Relaxed surfaces of Pd3Mn2Pb (P4/nmm)

Miller indices refer to the conventional cell with roughly a = 4.1 Å, c = 12.8 Å. A slab's termination, or an adsorbate's site, needn't be the most stable one. Unless it was free, the lattice is the bulk crystal's, which may come from another functional.

A (001) slab (4 Mn, 2 Pb and 6 Pd atoms), relaxed in RPBE:
12
Lattice="4.0301 0 0 0 4.0301 0 0 0 25.9791" pbc="T T F"
Pb 2.015 0 7.283
Pd 0 0 9.31
Pd 2.015 2.015 9.31
Mn 0 2.015 11.079
Mn 2.015 0 11.17
Pd 0 0 12.989
Pd 2.015 2.015 12.989
Mn 0 2.015 14.809
Mn 2.015 0 14.9
Pd 0 0 16.67
Pd 2.015 2.015 16.67
Pb 0 2.015 18.696

A (001) slab with H added as an adsorbate (1 H, 8 Mn, 4 Pb and 12 Pd atoms, net moment 0.8 μB), relaxed in RPBE with the first 18 atoms held:
25
Lattice="4.0301 4.0301 0 -4.0301 4.0301 0 0 0 25.9791" pbc="T T F"
Pb -2.015 4.03 6.033
Pb 2.015 4.03 6.033
Pd 0 0 8.06
Pd -2.015 2.015 8.06
Pd 2.015 2.015 8.06
Pd 0 4.03 8.06
Mn 0 2.015 9.829
Mn 0 6.045 9.829
Mn -2.015 4.03 9.92
Mn 2.015 4.03 9.92
Pd 0 0 11.739
Pd -2.015 2.015 11.739
Pd 2.015 2.015 11.739
Pd 0 4.03 11.739
Mn 0 2.015 13.559
Mn 0 6.045 13.559
Mn -2.015 4.03 13.65
Mn 2.015 4.03 13.65
Pd 2.015 2.017 15.479
Pd 0.002 4.03 15.479
Pd 4.029 4.03 15.479
Pd 2.015 6.044 15.479
H -2.015 4.03 15.712
Pb 0 2.015 17.559
Pb 0 6.045 17.559

A (001) slab with H added as an adsorbate (1 H, 8 Mn, 4 Pb and 12 Pd atoms, net moment 0.9 μB), relaxed in RPBE with the first 18 atoms held:
25
Lattice="4.0301 4.0301 0 -4.0301 4.0301 0 0 0 25.9791" pbc="T T F"
Pb -2.015 4.03 6.033
Pb 2.015 4.03 6.033
Pd 0 0 8.06
Pd -2.015 2.015 8.06
Pd 2.015 2.015 8.06
Pd 0 4.03 8.06
Mn 0 2.015 9.829
Mn 0 6.045 9.829
Mn -2.015 4.03 9.92
Mn 2.015 4.03 9.92
Pd 0 0 11.739
Pd -2.015 2.015 11.739
Pd 2.015 2.015 11.739
Pd 0 4.03 11.739
Mn 0 2.015 13.559
Mn 0 6.045 13.559
Mn -2.015 4.03 13.65
Mn 2.015 4.03 13.65
Pd 2.017 2.02 15.41
Pd 4.022 4.03 15.386
Pd 2.017 6.041 15.41
Pd -0.015 4.03 15.48
H -0.479 4.03 17.114
Pb 0.059 1.877 17.532
Pb 0.059 6.184 17.532
